Relaxed structures: In0.75Ga0.25As0.4375P0.5625/InP on In0.75Ga0.25As0.4375P0.5625(001)

Each layer is strained to the substrate's lattice, and an alloy is one quasirandom cell.

Bulk In0.75Ga0.25As0.4375P0.5625, strained in its (001) plane (7 As, 4 Ga, 12 In and 9 P atoms), relaxed in r2SCAN+rVV10:
32
Lattice="8.2901 0 0 0 8.2901 0 0 0 11.7193" pbc="T T T"
In 4.214 4.189 0.708
In 4.174 8.242 0.666
In 8.225 4.209 0.811
In 8.274 8.23 0.771
As 2.102 4.239 2.263
P 6.188 4.242 2.302
As 2.096 8.195 2.297
As 6.201 8.203 2.333
In 6.226 2.142 3.733
Ga 2.117 6.195 3.72
Ga 6.174 6.152 3.693
In 2.055 2.092 3.779
P 4.157 6.192 4.993
As 8.279 6.112 5.067
P 4.166 2.081 5.183
P 8.258 2.188 5.268
In 4.211 8.229 6.523
In 4.159 4.191 6.574
Ga 8.267 4.161 6.617
In 8.223 8.277 6.576
P 1.984 4.154 7.929
As 2.092 0.004 8.021
P 6.295 4.246 8.015
P 6.196 8.184 8.105
In 6.195 2.091 9.448
Ga 6.193 6.195 9.42
In 2.099 2.148 9.497
In 2.1 6.154 9.479
P 4.266 6.187 10.84
As 8.177 6.204 10.868
P 4.163 2.096 10.983
As 8.276 2.088 11.025

Bulk InP, strained in its (001) plane (InP), relaxed in r2SCAN+rVV10:
{"group": "I-4m2", "cell": {"a": 4.145, "c": 5.911}, "sites": [["In", "2a", 0, 0, 0], ["P", "2d", 0, 0.5, 0.75]]}

A superlattice of the two layers (11 As, 6 Ga, 42 In and 37 P atoms), relaxed in r2SCAN:
96
Lattice="8.2901 0 0 0 8.2901 0 0 0 35.3127" pbc="T T T"
In 4.174 4.173 0.76
In 8.258 4.188 0.768
In 0.001 8.255 0.751
In 4.141 8.27 0.784
As 2.074 4.217 2.311
P 6.212 4.24 2.275
As 6.234 8.207 2.346
As 2.053 8.214 2.364
In 6.24 2.153 3.737
Ga 6.19 6.143 3.688
Ga 2.099 6.191 3.746
In 2.037 2.095 3.845
P 4.163 6.19 4.99
As 8.271 6.107 5.095
P 4.18 2.082 5.196
P 8.24 2.19 5.312
In 4.217 8.225 6.534
In 4.163 4.195 6.585
Ga 8.26 4.163 6.645
In 8.218 8.272 6.603
P 1.985 4.155 7.941
As 2.095 0.002 8.037
P 6.293 4.248 8.035
P 6.194 8.183 8.13
Ga 6.195 6.191 9.438
In 6.2 2.095 9.467
In 2.095 2.152 9.512
In 2.097 6.15 9.496
P 4.268 6.172 10.844
As 8.174 6.196 10.891
P 4.164 2.11 10.989
As 8.276 2.094 11.054
In 4.18 8.24 12.351
In 4.225 4.192 12.454
In 8.271 8.226 12.51
In 8.217 4.211 12.572
As 2.111 4.249 14.003
As 2.127 8.18 13.984
As 6.173 8.199 14.042
P 6.182 4.236 14.079
Ga 2.145 6.216 15.449
Ga 6.152 6.178 15.439
In 2.091 2.066 15.459
In 6.201 2.104 15.484
As 0.001 6.212 16.745
P 4.15 6.209 16.787
P 0.008 2.074 16.914
P 4.139 2.075 16.95
In 4.151 8.248 18.343
In 0.008 4.149 18.367
In 4.14 4.182 18.355
In 8.287 8.282 18.358
P 2.077 4.16 19.842
P 6.216 4.158 19.831
P 2.078 8.272 19.825
P 6.215 8.274 19.833
In 2.081 2.066 21.294
In 6.211 2.072 21.294
In 2.071 6.221 21.326
In 6.221 6.216 21.323
P 0.001 2.071 22.77
P 4.146 2.071 22.783
P 0 6.218 22.798
P 4.147 6.218 22.795
In -0.001 0.006 24.262
In 4.146 0.002 24.266
In 0 4.138 24.259
In 4.146 4.142 24.263
P 2.072 0.001 25.74
P 6.219 0.001 25.742
P 2.072 4.145 25.738
P 6.219 4.146 25.74
In 2.071 2.074 27.212
In 6.218 2.074 27.214
In 2.071 6.217 27.217
In 6.218 6.218 27.22
P 0.001 2.075 28.689
P 4.144 2.074 28.685
P 0.001 6.219 28.7
P 4.144 6.219 28.699
In 0.004 0.008 30.17
In 4.14 0.01 30.169
In 4.145 4.139 30.168
In 8.289 4.141 30.172
P 6.217 0.015 31.639
P 2.074 4.134 31.646
P 6.215 4.135 31.648
P 2.072 0.017 31.655
In 6.219 2.07 33.142
In 2.077 6.216 33.101
In 6.21 6.225 33.095
In 2.07 2.08 33.154
P 4.15 2.07 34.634
P 8.284 2.08 34.64
P 4.146 6.227 34.578
P 8.286 6.217 34.556
